Relaxed structures from a DFT study of these cases:
- tricarbonyl(trimethylenemethane)ruthenium adsorbed on a full inhibitor layer of diethyl sulfide (bound by Et2S → C4H9S* + ½ H2; 2.7 per nm²) on bare Cu(111)
- the reaction Ru(tmm)(CO)3 → Ru(tmm)(CO)2* + CO* (Ru(tmm)(CO)3 = tricarbonyl(trimethylenemethane)ruthenium) at a full inhibitor layer of diethyl sulfide (bound by Et2S → C4H9S* + ½ H2; 2.7 per nm²) on bare Cu(111)
- the reaction [C4H9S]* + Ru(tmm)(CO)3 → [C4H9S]Ru(tmm)(CO)2* + CO (Ru(tmm)(CO)3 = tricarbonyl(trimethylenemethane)ruthenium) at a full inhibitor layer of diethyl sulfide (bound by Et2S → C4H9S* + ½ H2; 2.7 per nm²) on bare Cu(111)
- tricarbonyl(trimethylenemethane)ruthenium adsorbed on a full inhibitor layer of diethyl sulfide (bound by Et2S → C4H9S* + ½ H2; 2.7 per nm²), less one molecule per cell, on bare Cu(111)
- the reaction Ru(tmm)(CO)3 → Ru(tmm)(CO)2* + CO* (Ru(tmm)(CO)3 = tricarbonyl(trimethylenemethane)ruthenium) at a full inhibitor layer of diethyl sulfide (bound by Et2S → C4H9S* + ½ H2; 2.7 per nm²), less one molecule per cell, on bare Cu(111)

They can include metastable forms and reference structures, such as a clean host or a free molecule. Learned potentials proposed many of the starting structures, and made any amorphous part.

A slab (C19Cu108H33O3RuS3), relaxed in r2SCAN+rVV10 with the first 54 atoms held:
167
Lattice="13.0813 0 0 -6.5407 11.3288 0 0 0 25" pbc="T T F"
Cu 2.907 0 6
Cu 7.267 0 6
Cu 11.628 0 6
Cu 0.727 1.259 6
Cu 5.087 1.259 6
Cu 9.448 1.259 6
Cu -1.454 2.518 6
Cu 2.907 2.518 6
Cu 7.267 2.518 6
Cu 0.727 3.776 6
Cu 5.087 3.776 6
Cu 9.448 3.776 6
Cu -1.454 5.035 6
Cu 2.907 5.035 6
Cu 7.267 5.035 6
Cu -3.634 6.294 6
Cu 0.727 6.294 6
Cu 5.087 6.294 6
Cu -1.454 7.553 6
Cu 2.907 7.553 6
Cu 7.267 7.553 6
Cu -3.634 8.811 6
Cu 0.727 8.811 6
Cu 5.087 8.811 6
Cu -5.814 10.07 6
Cu -1.453 10.07 6
Cu 2.907 10.07 6
Cu 1.454 0 8.056
Cu 5.814 0 8.056
Cu 10.174 0 8.056
Cu -0.727 1.259 8.056
Cu 3.634 1.259 8.056
Cu 7.994 1.259 8.056
Cu 1.454 2.518 8.056
Cu 5.814 2.518 8.056
Cu 10.174 2.518 8.056
Cu -0.727 3.776 8.056
Cu 3.634 3.776 8.056
Cu 7.994 3.776 8.056
Cu -2.907 5.035 8.056
Cu 1.454 5.035 8.056
Cu 5.814 5.035 8.056
Cu -0.727 6.294 8.056
Cu 3.634 6.294 8.056
Cu 7.994 6.294 8.056
Cu -2.907 7.553 8.056
Cu 1.454 7.553 8.056
Cu 5.814 7.553 8.056
Cu -5.087 8.811 8.056
Cu -0.727 8.811 8.056
Cu 3.634 8.811 8.056
Cu -2.907 10.07 8.056
Cu 1.454 10.07 8.056
Cu 5.814 10.07 8.056
Cu 2.18 1.255 10.082
Cu 6.529 1.253 10.073
Cu 10.899 1.257 10.086
Cu -0.018 2.524 10.068
Cu 4.324 2.512 10.105
Cu 8.722 2.513 10.091
Cu 2.159 3.758 10.124
Cu 6.547 3.785 10.099
Cu 10.88 3.768 10.135
Cu 0.003 5.004 10.077
Cu 4.344 5.028 10.084
Cu 8.72 5.008 10.132
Cu -2.191 6.296 10.134
Cu 2.162 6.294 10.119
Cu 6.541 6.289 10.086
Cu -0.034 7.542 10.117
Cu 4.343 7.54 10.084
Cu -4.35 7.553 10.109
Cu 2.188 8.787 10.138
Cu 6.542 8.826 10.09
Cu -0.005 10.06 10.083
Cu 4.329 10.051 10.098
Cu -2.192 11.301 10.112
Cu 2.178 11.296 10.107
Cu 6.535 11.291 10.072
Cu -2.175 8.806 10.174
Cu -4.383 10.055 10.161
Cu 0.673 1.216 11.993
Cu 2.869 0.044 12.149
Cu 7.281 0.042 12.091
Cu 9.454 1.236 12.107
Cu 5.099 1.302 12.092
Cu -1.423 2.473 12.148
Cu 7.256 2.511 12.092
Cu 5.079 3.785 12.1
Cu -1.46 4.974 12.13
Cu 2.9 4.988 12.112
Cu 0.735 6.257 12.137
Cu 5.07 6.281 12.1
Cu 9.423 6.298 12.142
Cu 7.233 7.593 12.067
Cu 0.722 8.797 12.092
Cu 5.09 8.806 12.067
Cu 5.051 11.31 12.074
Cu 0.728 3.705 12.246
Cu 7.192 5.061 12.163
Cu 2.939 7.453 12.24
Cu -3.659 8.837 12.198
Cu 2.899 10.083 12.236
Cu -1.375 10.165 12.183
Cu 2.913 2.506 12.252
Cu 9.474 3.667 12.269
Cu -1.452 7.498 12.33
Cu 7.23 10.092 12.378
C -0.567 5.983 13.554
S 8.394 5.419 14.061
C 3.317 7.671 14.218
S -2.372 8.693 14.175
C -1.154 9.996 14.186
H 11.687 0.592 14.333
Ru 1.374 1.854 14.295
C 8.977 3.743 14.251
S 2.429 9.223 14.304
H 4.376 7.889 14.406
C 7.074 9.968 14.42
C 3.132 2.52 14.481
H 8.108 3.112 14.471
H -0.202 9.553 14.481
H 6.142 9.415 14.559
H 4.073 0.291 14.703
O -0.594 5.933 14.729
H -5.153 9.355 14.705
H 5.779 0.677 14.823
H 8.955 0.719 14.937
H 5.557 5.198 14.891
C 12.505 0.829 15.013
O 4.09 2.943 14.993
H 3.297 5.666 15.004
H 1.725 6.452 15.047
C -1.501 11.218 15.002
H -2.158 4.228 15.084
C -6.049 11.234 15.15
C 2.793 6.62 15.18
H 10.436 2.548 15.253
C 10.073 3.576 15.282
H 7.217 7.051 15.284
C 0.818 3.17 15.452
C 7.444 6.009 15.532
H -2.709 6.853 15.643
H 4.13 10.296 15.628
C 6.204 5.184 15.772
C 3.055 10.156 15.762
C 8.859 0.146 15.866
C 1.592 0.395 15.923
H 12.216 1.424 15.872
C -2.533 7.908 15.858
H 6.449 4.141 15.979
H -4.054 11.113 15.968
H -1.532 11.031 16.083
H 1.254 11.319 16.054
H 2.964 6.895 16.23
H -0.4 7.783 16.212
H 9.719 3.773 16.303
O 0.533 3.93 16.272
H -3.431 8.335 16.311
H 8.136 5.999 16.379
H 5.639 5.573 16.623
H 2.88 9.52 16.632
H 9.268 0.75 16.679
C -1.305 8.108 16.722
H 1.373 0.933 16.839
H -1.185 9.149 17.02
H -1.406 7.507 17.63

A slab (C19Cu108H33O3RuS3), relaxed in r2SCAN+rVV10 with the first 54 atoms held:
167
Lattice="13.0813 0 0 -6.5407 11.3288 0 0 0 25" pbc="T T F"
Cu 2.907 0 6
Cu 7.267 0 6
Cu 11.628 0 6
Cu 0.727 1.259 6
Cu 5.087 1.259 6
Cu 9.448 1.259 6
Cu -1.454 2.518 6
Cu 2.907 2.518 6
Cu 7.267 2.518 6
Cu 0.727 3.776 6
Cu 5.087 3.776 6
Cu 9.448 3.776 6
Cu -1.454 5.035 6
Cu 2.907 5.035 6
Cu 7.267 5.035 6
Cu -3.634 6.294 6
Cu 0.727 6.294 6
Cu 5.087 6.294 6
Cu -1.454 7.553 6
Cu 2.907 7.553 6
Cu 7.267 7.553 6
Cu -3.634 8.811 6
Cu 0.727 8.811 6
Cu 5.087 8.811 6
Cu -5.814 10.07 6
Cu -1.453 10.07 6
Cu 2.907 10.07 6
Cu 1.454 0 8.056
Cu 5.814 0 8.056
Cu 10.174 0 8.056
Cu -0.727 1.259 8.056
Cu 3.634 1.259 8.056
Cu 7.994 1.259 8.056
Cu 1.454 2.518 8.056
Cu 5.814 2.518 8.056
Cu 10.174 2.518 8.056
Cu -0.727 3.776 8.056
Cu 3.634 3.776 8.056
Cu 7.994 3.776 8.056
Cu -2.907 5.035 8.056
Cu 1.454 5.035 8.056
Cu 5.814 5.035 8.056
Cu -0.727 6.294 8.056
Cu 3.634 6.294 8.056
Cu 7.994 6.294 8.056
Cu -2.907 7.553 8.056
Cu 1.454 7.553 8.056
Cu 5.814 7.553 8.056
Cu -5.087 8.811 8.056
Cu -0.727 8.811 8.056
Cu 3.634 8.811 8.056
Cu -2.907 10.07 8.056
Cu 1.454 10.07 8.056
Cu 5.814 10.07 8.056
Cu 0.006 0 10.074
Cu 6.545 1.225 10.122
Cu 2.179 1.257 10.1
Cu 10.896 1.254 10.074
Cu -0.004 2.514 10.098
Cu 4.342 2.493 10.105
Cu 8.713 2.506 10.09
Cu 2.164 3.754 10.114
Cu 6.546 3.773 10.094
Cu 10.869 3.753 10.118
Cu 0 5 10.109
Cu 4.345 5.021 10.08
Cu 8.719 5.009 10.143
Cu -2.197 6.287 10.118
Cu 2.176 6.287 10.091
Cu 6.526 6.284 10.091
Cu -0.022 7.537 10.101
Cu 8.725 7.529 10.089
Cu 4.349 7.56 10.116
Cu 2.19 8.782 10.12
Cu 6.514 8.805 10.091
Cu -4.355 10.069 10.079
Cu -0.018 10.068 10.13
Cu 4.351 10.052 10.087
Cu -2.186 11.309 10.135
Cu 2.165 11.306 10.098
Cu -2.161 8.802 10.151
Cu 11.638 0.012 12.059
Cu 0.71 1.223 12.125
Cu 9.489 1.228 12.091
Cu 5.101 1.263 12.137
Cu 7.26 2.506 12.095
Cu 11.646 2.482 12.13
Cu 5.077 3.759 12.09
Cu -1.464 4.98 12.091
Cu 2.886 4.988 12.092
Cu 7.159 5.067 12.144
Cu 0.712 6.249 12.092
Cu 5.039 6.27 12.102
Cu 7.235 7.586 12.082
Cu -3.677 8.829 12.104
Cu 0.736 8.77 12.084
Cu -5.808 10.065 12.084
Cu 2.925 10.051 12.125
Cu 2.859 0.016 12.155
Cu 2.928 2.497 12.207
Cu -3.638 6.323 12.171
Cu 2.876 7.449 12.233
Cu -1.439 7.528 12.212
Cu 5.128 8.854 12.197
Cu -1.504 10.065 12.249
Cu 0.811 11.311 12.222
Cu 0.714 3.739 12.26
Cu 9.454 3.666 12.257
S 8.379 5.444 14.011
C -1.662 7.207 13.991
C 3.558 7.267 14.138
C 8.878 3.748 14.217
H 4.471 6.658 14.234
C 0.762 10.807 14.171
S 4.105 8.97 14.264
H 0.996 9.742 14.306
S -1.018 10.961 14.344
Ru 1.48 2.214 14.419
H 7.968 3.179 14.428
H 12.353 0.288 14.48
H -4.957 10.585 14.506
C 3.255 2.835 14.597
C 0.608 3.875 14.585
H 9.151 0.345 14.856
O 4.271 3.188 15.032
C -0.345 1.053 15.146
H -2.237 4.081 15.072
O 0.062 4.781 15.069
H 2.374 5.78 15.117
O -1.825 7.025 15.112
H 1.605 7.362 15.098
C 1.879 0.071 15.159
C 8.099 0.316 15.156
H 7.726 1.34 15.186
C 2.565 6.85 15.205
H 10.173 2.464 15.312
C 9.929 3.527 15.281
H 7.48 7.183 15.302
H 6.146 9.502 15.427
H 5.781 5.313 15.468
H 12 1.705 15.597
C 7.764 6.166 15.588
H -3.687 11.314 15.617
H -2.421 9.596 15.727
C 0.877 0.821 15.848
C 5.209 9.046 15.751
C -1.444 10.05 15.895
H 5.401 7.999 15.997
H -0.715 9.242 15.974
C 6.617 5.369 16.167
H 2.947 7.033 16.218
H 1.521 11.237 16.174
H 9.578 3.811 16.283
H 8.624 6.227 16.259
H 6.92 4.344 16.39
C 1.353 1.929 16.609
H 4.363 10.83 16.626
C 4.578 9.798 16.905
H 4.428 0.469 16.991
H 2.324 1.864 17.086
H 0.636 2.592 17.079
H 6.267 5.822 17.098
C -1.434 10.953 17.115
H 3.645 9.329 17.22
H 6.1 0.031 17.301
H 5.262 9.819 17.758
H -1.745 10.393 18.001

A slab (C12Cu108H27S3), relaxed in r2SCAN+rVV10 with the first 54 atoms held:
150
Lattice="13.0813 0 0 -6.5407 11.3288 0 0 0 25" pbc="T T F"
Cu 2.907 0 6
Cu 7.267 0 6
Cu 11.628 0 6
Cu 0.727 1.259 6
Cu 5.087 1.259 6
Cu 9.448 1.259 6
Cu -1.454 2.518 6
Cu 2.907 2.518 6
Cu 7.267 2.518 6
Cu 0.727 3.776 6
Cu 5.087 3.776 6
Cu 9.448 3.776 6
Cu -1.454 5.035 6
Cu 2.907 5.035 6
Cu 7.267 5.035 6
Cu -3.634 6.294 6
Cu 0.727 6.294 6
Cu 5.087 6.294 6
Cu -1.454 7.553 6
Cu 2.907 7.553 6
Cu 7.267 7.553 6
Cu -3.634 8.811 6
Cu 0.727 8.811 6
Cu 5.087 8.811 6
Cu -5.814 10.07 6
Cu -1.453 10.07 6
Cu 2.907 10.07 6
Cu 1.454 0 8.056
Cu 5.814 0 8.056
Cu 10.174 0 8.056
Cu -0.727 1.259 8.056
Cu 3.634 1.259 8.056
Cu 7.994 1.259 8.056
Cu 1.454 2.518 8.056
Cu 5.814 2.518 8.056
Cu 10.174 2.518 8.056
Cu -0.727 3.776 8.056
Cu 3.634 3.776 8.056
Cu 7.994 3.776 8.056
Cu -2.907 5.035 8.056
Cu 1.454 5.035 8.056
Cu 5.814 5.035 8.056
Cu -0.727 6.294 8.056
Cu 3.634 6.294 8.056
Cu 7.994 6.294 8.056
Cu -2.907 7.553 8.056
Cu 1.454 7.553 8.056
Cu 5.814 7.553 8.056
Cu -5.087 8.811 8.056
Cu -0.727 8.811 8.056
Cu 3.634 8.811 8.056
Cu -2.907 10.07 8.056
Cu 1.454 10.07 8.056
Cu 5.814 10.07 8.056
Cu 2.173 1.249 10.089
Cu 6.546 1.224 10.111
Cu 10.884 1.248 10.085
Cu -0.01 2.504 10.089
Cu 4.355 2.502 10.079
Cu 8.716 2.516 10.108
Cu 2.171 3.765 10.088
Cu 6.538 3.777 10.11
Cu 10.877 3.758 10.113
Cu -0.009 5.016 10.08
Cu 4.345 5.024 10.086
Cu -2.205 6.274 10.105
Cu 2.18 6.289 10.109
Cu 6.537 6.275 10.101
Cu 0.001 7.536 10.077
Cu 8.721 7.527 10.088
Cu 4.345 7.555 10.121
Cu -2.172 8.81 10.11
Cu 2.199 8.79 10.141
Cu 6.514 8.807 10.097
Cu -4.361 10.057 10.077
Cu -0.01 10.069 10.134
Cu 4.345 10.062 10.104
Cu -2.177 11.306 10.11
Cu 2.157 11.303 10.135
Cu 6.538 11.317 10.085
Cu 8.72 5.009 10.159
Cu 2.876 0.005 12.116
Cu 11.66 0.031 12.099
Cu 0.734 1.249 12.144
Cu 9.469 1.234 12.111
Cu 5.061 1.279 12.103
Cu -1.418 2.484 12.131
Cu 2.89 2.498 12.13
Cu 7.244 2.497 12.094
Cu 0.721 3.748 12.13
Cu 5.055 3.748 12.13
Cu -1.437 5.01 12.113
Cu 2.884 4.965 12.131
Cu 0.689 6.24 12.121
Cu 5.065 6.249 12.094
Cu -1.442 7.524 12.109
Cu 7.244 7.574 12.085
Cu 0.715 8.746 12.082
Cu -3.665 8.819 12.105
Cu -5.795 10.083 12.122
Cu 7.194 5.022 12.191
Cu -3.601 6.35 12.183
Cu 2.861 7.418 12.248
Cu 5.141 8.832 12.171
Cu -1.511 10.031 12.203
Cu 2.902 10.079 12.184
Cu 9.504 3.675 12.256
Cu 0.733 11.321 12.289
S 8.463 5.427 14.02
S 3.938 9.104 14.088
C 3.34 7.428 14.224
C 9.309 3.883 14.272
C 0.504 10.956 14.256
H 4.204 6.788 14.437
S -1.26 10.568 14.389
H 1.044 10.03 14.478
H 8.586 3.154 14.64
H -1.846 4.735 14.79
H -0.858 8.241 14.801
H 8.519 0.968 15.044
H 6.891 1.651 15.009
H 1.383 7.872 15.034
H 11.068 3.02 15.144
H 1.857 6.182 15.14
H 5.792 10.161 15.141
C 7.461 0.739 15.205
C 10.537 3.976 15.156
H 5.803 5.005 15.228
H 7.277 7.055 15.224
C 2.227 7.208 15.228
H -2.434 8.786 15.364
C -1.366 9.026 15.37
C 7.649 6.077 15.543
C 4.955 9.594 15.555
C 6.544 5.157 16.018
H 5.338 8.651 15.954
H 10.367 0.003 16.145
H 10.289 4.21 16.2
H 7.323 0.472 16.261
H 6.94 4.179 16.299
H 8.431 6.228 16.29
H 2.555 7.36 16.264
C 4.166 10.389 16.575
H 0.254 9.413 16.747
C -0.812 9.176 16.772
H 6.041 5.58 16.892
H 3.289 9.839 16.92
H -0.929 8.24 17.322
H -1.325 9.967 17.32
H 4.791 10.618 17.442
